Relaxed structures from a DFT study of an adlayer of atomic F on N-terminated ε-TaN(10-11)

They can include metastable forms and reference structures, such as a clean host or a free molecule. Learned potentials proposed many of the starting structures, and made any amorphous part.

A slab (F12N48Ta48), relaxed in rev-vdW-DF2 with the first 56 atoms held:
108
Lattice="10.7408 0 0 0 10.4199 0 0 0 25" pbc="T T F"
N 3.712 1.023 6
N 9.083 3.628 6
N 3.712 6.233 6
N 9.083 8.838 6
Ta 5.541 0 6.553
Ta 0.17 2.605 6.553
Ta 5.541 5.21 6.553
Ta 0.17 7.815 6.553
Ta 2.224 0 6.961
N 7.594 0.559 6.961
Ta 7.594 2.605 6.961
N 2.224 3.164 6.961
Ta 2.224 5.21 6.961
N 7.594 5.769 6.961
Ta 7.594 7.815 6.961
N 2.224 8.374 6.961
Ta 9.648 0 7.369
Ta 4.277 2.605 7.369
Ta 9.648 5.21 7.369
Ta 4.277 7.815 7.369
N 0.735 1.023 7.922
N 6.106 3.628 7.922
N 0.735 6.233 7.922
N 6.106 8.838 7.922
N 5.292 1.023 8.447
N 10.662 3.628 8.447
N 5.292 6.233 8.447
N 10.662 8.838 8.447
Ta 7.12 0 9
Ta 1.75 2.605 9
Ta 7.12 5.21 9
Ta 1.75 7.815 9
Ta 3.803 0 9.408
N 9.174 0.559 9.408
Ta 9.174 2.605 9.408
N 3.803 3.164 9.408
Ta 3.803 5.21 9.408
N 9.174 5.769 9.408
Ta 9.174 7.815 9.408
N 3.803 8.374 9.408
Ta 0.486 0 9.816
Ta 5.857 2.605 9.816
Ta 0.486 5.21 9.816
Ta 5.857 7.815 9.816
N 2.315 1.023 10.369
N 7.685 3.628 10.369
N 2.315 6.233 10.369
N 7.685 8.838 10.369
N 6.872 1.023 10.894
N 1.501 3.628 10.894
N 6.872 6.233 10.894
N 1.501 8.838 10.894
Ta 8.7 0 11.447
Ta 3.33 2.605 11.447
Ta 8.7 5.21 11.447
Ta 3.33 7.815 11.447
Ta 5.38 0.009 11.856
N 0.016 0.561 11.85
Ta 0.01 2.614 11.856
N 5.387 3.166 11.851
Ta 5.38 5.219 11.857
N 0.016 5.771 11.851
Ta 0.01 7.824 11.856
N 5.387 8.376 11.851
Ta 7.458 2.599 12.242
Ta 2.088 5.204 12.242
Ta 7.458 7.809 12.242
Ta 2.088 10.414 12.242
N 3.889 1.036 12.826
N 9.259 3.641 12.826
N 3.889 6.246 12.826
N 9.259 8.851 12.826
N 8.442 1.008 13.437
N 3.072 3.614 13.437
N 8.442 6.219 13.437
N 3.072 8.824 13.437
Ta 5.025 2.572 13.894
Ta 10.396 5.177 13.894
Ta 5.025 7.782 13.894
Ta 10.396 10.387 13.894
N 1.569 0.581 14.148
N 6.939 3.186 14.149
N 1.569 5.791 14.149
N 6.939 8.396 14.148
Ta 6.824 -0.001 14.303
Ta 1.454 2.604 14.303
Ta 6.824 5.209 14.303
Ta 1.454 7.815 14.303
Ta 8.973 2.599 14.781
Ta 3.603 5.204 14.781
Ta 8.973 7.809 14.78
Ta 3.603 10.414 14.78
N 5.347 0.959 15.106
N 10.718 3.564 15.106
N 5.347 6.169 15.106
N 10.717 8.774 15.106
F 10.156 1.068 15.642
F 3.009 1.916 15.581
F 4.785 3.673 15.642
F 8.38 4.522 15.579
F 10.157 6.278 15.642
F 3.011 7.127 15.579
F 4.786 8.883 15.642
F 8.379 9.731 15.581
F 7.963 1.949 16.267
F 2.592 4.554 16.267
F 7.962 7.156 16.265
F 2.591 9.76 16.264

A slab (F12N48Ta48), relaxed in rev-vdW-DF2 with the first 56 atoms held:
108
Lattice="10.7408 0 0 0 10.4199 0 0 0 25" pbc="T T F"
N 3.712 1.023 6
N 9.083 3.628 6
N 3.712 6.233 6
N 9.083 8.838 6
Ta 5.541 0 6.553
Ta 0.17 2.605 6.553
Ta 5.541 5.21 6.553
Ta 0.17 7.815 6.553
Ta 2.224 0 6.961
N 7.594 0.559 6.961
Ta 7.594 2.605 6.961
N 2.224 3.164 6.961
Ta 2.224 5.21 6.961
N 7.594 5.769 6.961
Ta 7.594 7.815 6.961
N 2.224 8.374 6.961
Ta 9.648 0 7.369
Ta 4.277 2.605 7.369
Ta 9.648 5.21 7.369
Ta 4.277 7.815 7.369
N 0.735 1.023 7.922
N 6.106 3.628 7.922
N 0.735 6.233 7.922
N 6.106 8.838 7.922
N 5.292 1.023 8.447
N 10.662 3.628 8.447
N 5.292 6.233 8.447
N 10.662 8.838 8.447
Ta 7.12 0 9
Ta 1.75 2.605 9
Ta 7.12 5.21 9
Ta 1.75 7.815 9
Ta 3.803 0 9.408
N 9.174 0.559 9.408
Ta 9.174 2.605 9.408
N 3.803 3.164 9.408
Ta 3.803 5.21 9.408
N 9.174 5.769 9.408
Ta 9.174 7.815 9.408
N 3.803 8.374 9.408
Ta 0.486 0 9.816
Ta 5.857 2.605 9.816
Ta 0.486 5.21 9.816
Ta 5.857 7.815 9.816
N 2.315 1.023 10.369
N 7.685 3.628 10.369
N 2.315 6.233 10.369
N 7.685 8.838 10.369
N 6.872 1.023 10.894
N 1.501 3.628 10.894
N 6.872 6.233 10.894
N 1.501 8.838 10.894
Ta 8.7 0 11.447
Ta 3.33 2.605 11.447
Ta 8.7 5.21 11.447
Ta 3.33 7.815 11.447
N 0.016 0.555 11.836
Ta 0.008 2.603 11.843
N 0.016 5.765 11.835
Ta 0.008 7.813 11.844
Ta 5.373 0.012 11.853
N 5.388 3.173 11.854
Ta 5.373 5.222 11.853
N 5.388 8.383 11.854
Ta 2.087 5.209 12.246
Ta 2.087 10.418 12.247
Ta 7.463 2.606 12.267
Ta 7.463 7.815 12.267
N 3.888 1.048 12.821
N 9.261 3.613 12.822
N 3.887 6.258 12.821
N 9.261 8.822 12.822
N 8.454 0.988 13.386
N 3.071 3.623 13.436
N 8.454 6.197 13.386
N 3.072 8.833 13.436
Ta 5.02 2.591 13.913
Ta 10.369 5.161 13.872
Ta 5.02 7.801 13.913
Ta 10.369 10.371 13.872
N 1.56 0.581 14.152
N 6.981 3.259 14.206
N 1.56 5.791 14.152
N 6.981 8.469 14.207
Ta 6.841 0.043 14.287
Ta 1.441 2.602 14.281
Ta 6.841 5.253 14.287
Ta 1.439 7.812 14.281
Ta 3.579 0.02 14.804
Ta 3.578 5.231 14.806
Ta 8.933 2.611 14.857
Ta 8.932 7.822 14.858
N 5.29 0.998 15.096
N 10.717 3.552 15.075
N 5.289 6.208 15.096
N 10.715 8.762 15.076
F 10.115 1.036 15.642
F 2.98 1.964 15.575
F 4.751 3.694 15.642
F 10.114 6.245 15.642
F 2.98 7.175 15.575
F 4.75 8.904 15.642
F 7.73 1.12 15.813
F 7.73 6.327 15.813
F 2.622 4.665 16.347
F 2.621 9.875 16.345
F 8.478 3.411 16.515
F 8.477 8.618 16.517

A slab (F12N48Ta48), relaxed in rev-vdW-DF2 with the first 56 atoms held:
108
Lattice="10.7408 0 0 0 10.4199 0 0 0 25" pbc="T T F"
N 3.712 1.023 6
N 9.083 3.628 6
N 3.712 6.233 6
N 9.083 8.838 6
Ta 5.541 0 6.553
Ta 0.17 2.605 6.553
Ta 5.541 5.21 6.553
Ta 0.17 7.815 6.553
Ta 2.224 0 6.961
N 7.594 0.559 6.961
Ta 7.594 2.605 6.961
N 2.224 3.164 6.961
Ta 2.224 5.21 6.961
N 7.594 5.769 6.961
Ta 7.594 7.815 6.961
N 2.224 8.374 6.961
Ta 9.648 0 7.369
Ta 4.277 2.605 7.369
Ta 9.648 5.21 7.369
Ta 4.277 7.815 7.369
N 0.735 1.023 7.922
N 6.106 3.628 7.922
N 0.735 6.233 7.922
N 6.106 8.838 7.922
N 5.292 1.023 8.447
N 10.662 3.628 8.447
N 5.292 6.233 8.447
N 10.662 8.838 8.447
Ta 7.12 0 9
Ta 1.75 2.605 9
Ta 7.12 5.21 9
Ta 1.75 7.815 9
Ta 3.803 0 9.408
N 9.174 0.559 9.408
Ta 9.174 2.605 9.408
N 3.803 3.164 9.408
Ta 3.803 5.21 9.408
N 9.174 5.769 9.408
Ta 9.174 7.815 9.408
N 3.803 8.374 9.408
Ta 0.486 0 9.816
Ta 5.857 2.605 9.816
Ta 0.486 5.21 9.816
Ta 5.857 7.815 9.816
N 2.315 1.023 10.369
N 7.685 3.628 10.369
N 2.315 6.233 10.369
N 7.685 8.838 10.369
N 6.872 1.023 10.894
N 1.501 3.628 10.894
N 6.872 6.233 10.894
N 1.501 8.838 10.894
Ta 8.7 0 11.447
Ta 3.33 2.605 11.447
Ta 8.7 5.21 11.447
Ta 3.33 7.815 11.447
N 0.015 0.571 11.849
N 5.389 3.164 11.847
N 0.015 5.781 11.848
N 5.389 8.374 11.847
Ta 5.382 0.006 11.855
Ta 0.012 2.622 11.867
Ta 5.382 5.216 11.855
Ta 0.012 7.832 11.867
Ta 7.461 2.601 12.241
Ta 2.079 5.206 12.238
Ta 7.461 7.811 12.241
Ta 2.079 10.415 12.238
N 3.888 1.028 12.826
N 9.261 3.648 12.829
N 3.888 6.238 12.826
N 9.261 8.857 12.829
N 8.44 1.015 13.434
N 3.076 3.591 13.417
N 8.44 6.225 13.434
N 3.076 8.801 13.417
Ta 5.031 2.572 13.885
Ta 10.398 5.195 13.901
Ta 5.031 7.782 13.885
Ta 10.398 10.405 13.901
N 1.567 0.618 14.131
N 1.567 5.828 14.131
N 6.937 3.192 14.151
N 6.937 8.402 14.151
Ta 6.822 0.007 14.302
Ta 6.822 5.216 14.302
Ta 1.485 2.639 14.388
Ta 1.485 7.849 14.388
Ta 3.594 5.198 14.731
Ta 3.594 10.408 14.731
Ta 8.974 2.609 14.78
Ta 8.975 7.819 14.78
N 5.337 0.958 15.102
N 10.69 3.595 15.117
N 5.337 6.168 15.102
N 10.69 8.805 15.117
F 4.74 3.667 15.638
F 8.369 4.54 15.579
F 4.74 8.878 15.638
F 8.37 9.75 15.579
F 10.161 1.09 15.653
F 2.954 1.764 15.72
F 10.16 6.299 15.653
F 2.954 6.974 15.72
F 2.394 4.206 15.966
F 2.394 9.416 15.965
F 7.96 1.963 16.269
F 7.96 7.174 16.269

A slab (F14N48Ta48), relaxed in rev-vdW-DF2 with the first 56 atoms held:
110
Lattice="10.7408 0 0 0 10.4199 0 0 0 25" pbc="T T F"
N 3.712 1.023 6
N 9.083 3.628 6
N 3.712 6.233 6
N 9.083 8.838 6
Ta 5.541 0 6.553
Ta 0.17 2.605 6.553
Ta 5.541 5.21 6.553
Ta 0.17 7.815 6.553
Ta 2.224 0 6.961
N 7.594 0.559 6.961
Ta 7.594 2.605 6.961
N 2.224 3.164 6.961
Ta 2.224 5.21 6.961
N 7.594 5.769 6.961
Ta 7.594 7.815 6.961
N 2.224 8.374 6.961
Ta 9.648 0 7.369
Ta 4.277 2.605 7.369
Ta 9.648 5.21 7.369
Ta 4.277 7.815 7.369
N 0.735 1.023 7.922
N 6.106 3.628 7.922
N 0.735 6.233 7.922
N 6.106 8.838 7.922
N 5.292 1.023 8.447
N 10.662 3.628 8.447
N 5.292 6.233 8.447
N 10.662 8.838 8.447
Ta 7.12 0 9
Ta 1.75 2.605 9
Ta 7.12 5.21 9
Ta 1.75 7.815 9
Ta 3.803 0 9.408
N 9.174 0.559 9.408
Ta 9.174 2.605 9.408
N 3.803 3.164 9.408
Ta 3.803 5.21 9.408
N 9.174 5.769 9.408
Ta 9.174 7.815 9.408
N 3.803 8.374 9.408
Ta 0.486 0 9.816
Ta 5.857 2.605 9.816
Ta 0.486 5.21 9.816
Ta 5.857 7.815 9.816
N 2.315 1.023 10.369
N 7.685 3.628 10.369
N 2.315 6.233 10.369
N 7.685 8.838 10.369
N 6.872 1.023 10.894
N 1.501 3.628 10.894
N 6.872 6.233 10.894
N 1.501 8.838 10.894
Ta 8.7 0 11.447
Ta 3.33 2.605 11.447
Ta 8.7 5.21 11.447
Ta 3.33 7.815 11.447
N 0.019 0.545 11.848
Ta 0.007 2.594 11.835
N 5.385 8.382 11.827
Ta 5.387 0 11.851
N 5.403 3.202 11.877
Ta 5.389 5.271 11.887
N 0.023 5.754 11.855
Ta 0.024 7.796 11.866
Ta 7.449 7.81 12.226
Ta 7.46 2.591 12.254
Ta 2.107 5.209 12.277
Ta 2.101 10.416 12.253
N 3.846 6.306 12.703
N 3.902 1.017 12.818
N 9.258 3.604 12.789
N 9.264 8.814 12.825
N 8.453 0.937 13.401
N 3.107 3.594 13.44
N 3.094 8.835 13.367
N 8.39 6.09 13.535
Ta 4.979 7.727 13.805
Ta 5.025 2.522 13.903
Ta 10.363 5.131 13.876
Ta 10.409 10.365 13.898
N 6.91 8.323 14.136
N 1.606 0.629 14.189
Ta 1.437 2.606 14.249
N 7.006 3.276 14.186
N 5.34 5.482 14.33
N 1.606 5.773 14.289
Ta 1.51 7.824 14.332
Ta 6.876 10.375 14.384
Ta 8.963 2.559 14.721
Ta 8.98 7.769 14.702
Ta 3.578 0.014 14.823
N 5.354 0.953 15.044
N 10.666 3.538 15.069
Ta 3.437 5.044 15.09
Ta 7.099 5.077 15.064
N 10.694 8.748 15.08
F 3.503 7.084 15.247
F 10.108 1.016 15.648
F 10.057 6.215 15.637
F 4.884 8.938 15.609
F 4.625 3.424 15.685
F 8.311 9.492 15.721
F 7.717 1.412 15.85
F 2.349 9.064 15.818
F 2.274 3.577 15.902
F 7.819 6.83 16.087
F 8.402 3.917 16.245
F 3.14 0.899 16.453
F 6.28 5.076 16.761
F 3.493 5.408 16.918

A slab (F14N48Ta48), relaxed in rev-vdW-DF2 with the first 56 atoms held:
110
Lattice="10.7408 0 0 0 10.4199 0 0 0 25" pbc="T T F"
N 3.712 1.023 6
N 9.083 3.628 6
N 3.712 6.233 6
N 9.083 8.838 6
Ta 5.541 0 6.553
Ta 0.17 2.605 6.553
Ta 5.541 5.21 6.553
Ta 0.17 7.815 6.553
Ta 2.224 0 6.961
N 7.594 0.559 6.961
Ta 7.594 2.605 6.961
N 2.224 3.164 6.961
Ta 2.224 5.21 6.961
N 7.594 5.769 6.961
Ta 7.594 7.815 6.961
N 2.224 8.374 6.961
Ta 9.648 0 7.369
Ta 4.277 2.605 7.369
Ta 9.648 5.21 7.369
Ta 4.277 7.815 7.369
N 0.735 1.023 7.922
N 6.106 3.628 7.922
N 0.735 6.233 7.922
N 6.106 8.838 7.922
N 5.292 1.023 8.447
N 10.662 3.628 8.447
N 5.292 6.233 8.447
N 10.662 8.838 8.447
Ta 7.12 0 9
Ta 1.75 2.605 9
Ta 7.12 5.21 9
Ta 1.75 7.815 9
Ta 3.803 0 9.408
N 9.174 0.559 9.408
Ta 9.174 2.605 9.408
N 3.803 3.164 9.408
Ta 3.803 5.21 9.408
N 9.174 5.769 9.408
Ta 9.174 7.815 9.408
N 3.803 8.374 9.408
Ta 0.486 0 9.816
Ta 5.857 2.605 9.816
Ta 0.486 5.21 9.816
Ta 5.857 7.815 9.816
N 2.315 1.023 10.369
N 7.685 3.628 10.369
N 2.315 6.233 10.369
N 7.685 8.838 10.369
N 6.872 1.023 10.894
N 1.501 3.628 10.894
N 6.872 6.233 10.894
N 1.501 8.838 10.894
Ta 8.7 0 11.447
Ta 3.33 2.605 11.447
Ta 8.7 5.21 11.447
Ta 3.33 7.815 11.447
Ta 5.388 0.004 11.84
Ta 0.018 2.589 11.849
N 0 5.764 11.839
Ta 0 7.808 11.829
N 5.387 8.384 11.817
N 0.032 0.545 11.855
N 5.401 3.194 11.913
Ta 5.384 5.267 11.923
Ta 2.062 5.209 12.241
Ta 7.47 7.825 12.211
Ta 7.453 2.59 12.266
Ta 2.114 10.416 12.278
N 3.92 1.008 12.812
N 9.265 3.602 12.785
N 3.799 6.272 12.773
N 9.264 8.829 12.808
N 8.471 0.962 13.383
N 3.087 3.623 13.355
N 3.099 8.811 13.394
N 8.397 6.112 13.517
Ta 5.021 7.748 13.774
Ta 10.35 5.137 13.887
Ta 10.407 10.377 13.904
Ta 5.012 2.446 13.963
N 6.951 8.359 14.119
N 1.598 0.562 14.247
N 6.965 3.273 14.182
N 5.553 5.729 14.227
N 1.593 5.87 14.193
Ta 1.451 7.835 14.241
Ta 1.49 2.627 14.326
Ta 6.938 10.374 14.373
Ta 8.975 2.598 14.723
Ta 3.56 5.225 14.734
Ta 8.974 7.78 14.7
Ta 3.571 10.289 15.002
N 5.357 0.834 15.069
N 10.705 3.551 15.073
Ta 7.202 5.055 15.106
N 10.664 8.762 15.082
F 3.252 1.939 15.295
F 4.759 3.72 15.566
F 10.044 6.213 15.643
F 4.778 8.638 15.627
F 10.112 1.044 15.654
F 7.713 1.401 15.813
F 2.318 4.03 15.818
F 2.371 8.719 15.822
F 8.308 9.5 15.752
F 7.827 6.87 16.094
F 8.409 3.803 16.338
F 3.621 6.214 16.343
F 6.346 5.117 16.78
F 3.43 0.125 16.857

A slab (F14N48Ta48), relaxed in rev-vdW-DF2 with the first 56 atoms held:
110
Lattice="10.7408 0 0 0 10.4199 0 0 0 25" pbc="T T F"
N 3.712 1.023 6
N 9.083 3.628 6
N 3.712 6.233 6
N 9.083 8.838 6
Ta 5.541 0 6.553
Ta 0.17 2.605 6.553
Ta 5.541 5.21 6.553
Ta 0.17 7.815 6.553
Ta 2.224 0 6.961
N 7.594 0.559 6.961
Ta 7.594 2.605 6.961
N 2.224 3.164 6.961
Ta 2.224 5.21 6.961
N 7.594 5.769 6.961
Ta 7.594 7.815 6.961
N 2.224 8.374 6.961
Ta 9.648 0 7.369
Ta 4.277 2.605 7.369
Ta 9.648 5.21 7.369
Ta 4.277 7.815 7.369
N 0.735 1.023 7.922
N 6.106 3.628 7.922
N 0.735 6.233 7.922
N 6.106 8.838 7.922
N 5.292 1.023 8.447
N 10.662 3.628 8.447
N 5.292 6.233 8.447
N 10.662 8.838 8.447
Ta 7.12 0 9
Ta 1.75 2.605 9
Ta 7.12 5.21 9
Ta 1.75 7.815 9
Ta 3.803 0 9.408
N 9.174 0.559 9.408
Ta 9.174 2.605 9.408
N 3.803 3.164 9.408
Ta 3.803 5.21 9.408
N 9.174 5.769 9.408
Ta 9.174 7.815 9.408
N 3.803 8.374 9.408
Ta 0.486 0 9.816
Ta 5.857 2.605 9.816
Ta 0.486 5.21 9.816
Ta 5.857 7.815 9.816
N 2.315 1.023 10.369
N 7.685 3.628 10.369
N 2.315 6.233 10.369
N 7.685 8.838 10.369
N 6.872 1.023 10.894
N 1.501 3.628 10.894
N 6.872 6.233 10.894
N 1.501 8.838 10.894
Ta 8.7 0 11.447
Ta 3.33 2.605 11.447
Ta 8.7 5.21 11.447
Ta 3.33 7.815 11.447
N 0.013 0.564 11.845
N 5.379 3.176 11.826
Ta 0.003 7.833 11.814
Ta 5.389 0.005 11.879
Ta 0.009 2.611 11.859
Ta 5.386 5.223 11.861
N 0.004 5.787 11.856
N 5.421 8.379 11.862
Ta 7.439 2.598 12.236
Ta 2.069 5.202 12.241
Ta 2.075 10.413 12.227
Ta 7.505 7.808 12.291
N 9.282 8.866 12.718
N 3.884 1.023 12.825
N 9.254 3.633 12.819
N 3.879 6.234 12.819
N 8.409 0.993 13.408
N 3.055 3.569 13.411
N 3.106 8.804 13.388
N 8.474 6.222 13.508
Ta 5.013 2.579 13.881
Ta 10.364 5.163 13.92
Ta 5.049 7.791 13.887
Ta 10.357 10.317 13.865
N 1.54 0.559 14.114
N 6.914 3.203 14.129
N 1.54 5.831 14.13
N 6.994 8.414 14.252
Ta 1.48 2.595 14.397
Ta 6.833 5.217 14.383
Ta 1.624 7.807 14.428
Ta 6.811 0.048 14.603
Ta 8.981 2.568 14.701
Ta 3.567 5.194 14.726
Ta 3.558 10.413 14.736
N 10.661 8.506 14.893
N 5.186 1.051 15.15
N 10.688 3.59 15.077
N 5.262 6.182 15.091
Ta 8.787 7.801 15.266
F 8.767 9.85 15.307
F 10.264 1.161 15.627
F 4.717 3.696 15.645
F 4.559 8.818 15.621
F 8.344 4.279 15.695
F 10.039 6.182 15.701
F 2.808 1.699 15.795
F 2.343 4.134 15.913
F 2.854 6.864 15.876
F 2.268 9.311 15.906
F 7.798 1.615 15.975
F 7.534 6.439 16.01
F 6.684 9.789 16.402
F 8.912 8.129 17.088

A slab (F16N48Ta48), relaxed in rev-vdW-DF2 with the first 56 atoms held:
112
Lattice="10.7408 0 0 0 10.4199 0 0 0 25" pbc="T T F"
N 3.712 1.023 6
N 9.083 3.628 6
N 3.712 6.233 6
N 9.083 8.838 6
Ta 5.541 0 6.553
Ta 0.17 2.605 6.553
Ta 5.541 5.21 6.553
Ta 0.17 7.815 6.553
Ta 2.224 0 6.961
N 7.594 0.559 6.961
Ta 7.594 2.605 6.961
N 2.224 3.164 6.961
Ta 2.224 5.21 6.961
N 7.594 5.769 6.961
Ta 7.594 7.815 6.961
N 2.224 8.374 6.961
Ta 9.648 0 7.369
Ta 4.277 2.605 7.369
Ta 9.648 5.21 7.369
Ta 4.277 7.815 7.369
N 0.735 1.023 7.922
N 6.106 3.628 7.922
N 0.735 6.233 7.922
N 6.106 8.838 7.922
N 5.292 1.023 8.447
N 10.662 3.628 8.447
N 5.292 6.233 8.447
N 10.662 8.838 8.447
Ta 7.12 0 9
Ta 1.75 2.605 9
Ta 7.12 5.21 9
Ta 1.75 7.815 9
Ta 3.803 0 9.408
N 9.174 0.559 9.408
Ta 9.174 2.605 9.408
N 3.803 3.164 9.408
Ta 3.803 5.21 9.408
N 9.174 5.769 9.408
Ta 9.174 7.815 9.408
N 3.803 8.374 9.408
Ta 0.486 0 9.816
Ta 5.857 2.605 9.816
Ta 0.486 5.21 9.816
Ta 5.857 7.815 9.816
N 2.315 1.023 10.369
N 7.685 3.628 10.369
N 2.315 6.233 10.369
N 7.685 8.838 10.369
N 6.872 1.023 10.894
N 1.501 3.628 10.894
N 6.872 6.233 10.894
N 1.501 8.838 10.894
Ta 8.7 0 11.447
Ta 3.33 2.605 11.447
Ta 8.7 5.21 11.447
Ta 3.33 7.815 11.447
Ta 5.397 0.011 11.877
N 0.029 0.572 11.875
Ta 0.027 2.616 11.878
N 5.399 3.177 11.874
Ta 5.397 5.22 11.876
N 0.029 5.782 11.874
Ta 0.027 7.825 11.879
N 5.399 8.387 11.874
Ta 7.471 2.592 12.229
Ta 2.101 5.197 12.228
Ta 7.471 7.802 12.229
Ta 2.101 10.408 12.229
N 3.853 1.006 12.727
N 9.222 3.61 12.727
N 3.853 6.215 12.727
N 9.222 8.82 12.727
N 8.453 0.866 13.494
N 3.083 3.473 13.493
N 8.453 6.075 13.493
N 3.083 8.682 13.493
Ta 5.018 2.433 13.803
Ta 10.389 5.037 13.802
Ta 5.017 7.643 13.803
Ta 10.39 10.247 13.803
N 1.644 0.59 14.191
N 7.015 3.195 14.192
N 1.644 5.8 14.191
N 7.015 8.405 14.191
N 5.586 0.512 14.345
N 0.218 3.116 14.339
N 5.586 5.723 14.344
N 0.219 8.325 14.336
Ta 9.008 2.53 14.643
Ta 3.636 5.137 14.645
Ta 9.01 7.738 14.642
Ta 3.636 10.346 14.645
Ta 1.896 2.355 15.076
Ta 7.264 4.96 15.076
Ta 1.899 7.564 15.074
Ta 7.264 10.169 15.074
F 10.117 0.891 15.53
F 4.746 3.494 15.532
F 10.116 6.099 15.53
F 4.745 8.704 15.533
F 7.872 1.503 16.041
F 2.501 4.108 16.041
F 7.872 6.713 16.04
F 2.501 9.318 16.041
F 3.438 1.248 16.224
F 8.813 3.853 16.22
F 3.438 6.455 16.226
F 8.816 9.066 16.216
F 1.137 2.153 16.776
F 6.511 4.754 16.779
F 1.137 7.363 16.774
F 6.514 9.962 16.777

A slab (F16N48Ta48), relaxed in rev-vdW-DF2 with the first 56 atoms held:
112
Lattice="10.7408 0 0 0 10.4199 0 0 0 25" pbc="T T F"
N 3.712 1.023 6
N 9.083 3.628 6
N 3.712 6.233 6
N 9.083 8.838 6
Ta 5.541 0 6.553
Ta 0.17 2.605 6.553
Ta 5.541 5.21 6.553
Ta 0.17 7.815 6.553
Ta 2.224 0 6.961
N 7.594 0.559 6.961
Ta 7.594 2.605 6.961
N 2.224 3.164 6.961
Ta 2.224 5.21 6.961
N 7.594 5.769 6.961
Ta 7.594 7.815 6.961
N 2.224 8.374 6.961
Ta 9.648 0 7.369
Ta 4.277 2.605 7.369
Ta 9.648 5.21 7.369
Ta 4.277 7.815 7.369
N 0.735 1.023 7.922
N 6.106 3.628 7.922
N 0.735 6.233 7.922
N 6.106 8.838 7.922
N 5.292 1.023 8.447
N 10.662 3.628 8.447
N 5.292 6.233 8.447
N 10.662 8.838 8.447
Ta 7.12 0 9
Ta 1.75 2.605 9
Ta 7.12 5.21 9
Ta 1.75 7.815 9
Ta 3.803 0 9.408
N 9.174 0.559 9.408
Ta 9.174 2.605 9.408
N 3.803 3.164 9.408
Ta 3.803 5.21 9.408
N 9.174 5.769 9.408
Ta 9.174 7.815 9.408
N 3.803 8.374 9.408
Ta 0.486 0 9.816
Ta 5.857 2.605 9.816
Ta 0.486 5.21 9.816
Ta 5.857 7.815 9.816
N 2.315 1.023 10.369
N 7.685 3.628 10.369
N 2.315 6.233 10.369
N 7.685 8.838 10.369
N 6.872 1.023 10.894
N 1.501 3.628 10.894
N 6.872 6.233 10.894
N 1.501 8.838 10.894
Ta 8.7 0 11.447
Ta 3.33 2.605 11.447
Ta 8.7 5.21 11.447
Ta 3.33 7.815 11.447
Ta 0.025 2.565 11.848
Ta 0.025 7.775 11.848
Ta 5.394 0.046 11.869
N 0.019 0.521 11.852
N 5.404 3.204 11.894
Ta 5.395 5.257 11.871
N 0.019 5.732 11.852
N 5.404 8.414 11.893
Ta 7.467 2.588 12.239
Ta 7.467 7.798 12.238
Ta 2.113 5.197 12.262
Ta 2.114 10.407 12.262
N 3.854 1.081 12.693
N 3.853 6.291 12.694
N 9.267 3.569 12.785
N 9.267 8.779 12.786
N 3.124 3.619 13.42
N 3.125 8.829 13.42
N 8.394 0.827 13.541
N 8.393 6.038 13.54
Ta 5.021 2.415 13.818
Ta 5.021 7.625 13.818
Ta 10.367 5.086 13.875
Ta 10.368 10.297 13.875
N 1.594 0.51 14.245
N 6.983 3.168 14.189
N 1.594 5.721 14.245
N 6.984 8.379 14.189
Ta 1.486 2.545 14.283
Ta 1.487 7.755 14.283
N 5.376 0.409 14.399
N 5.378 5.614 14.392
Ta 8.997 2.52 14.691
Ta 8.998 7.729 14.691
N 10.714 3.477 15.04
N 10.715 8.686 15.039
Ta 3.476 5.027 15.06
Ta 7.109 4.995 15.07
Ta 3.474 10.237 15.061
Ta 7.105 10.205 15.071
F 3.378 1.816 15.215
F 3.38 7.026 15.214
F 10.116 0.962 15.639
F 4.815 3.473 15.591
F 10.114 6.171 15.639
F 4.815 8.684 15.59
F 2.254 3.703 15.932
F 2.255 8.911 15.932
F 7.833 1.476 16.039
F 7.834 6.688 16.039
F 8.489 3.894 16.212
F 8.495 9.108 16.207
F 6.371 4.953 16.797
F 6.374 10.155 16.8
F 3.686 0.172 16.884
F 3.688 5.382 16.883
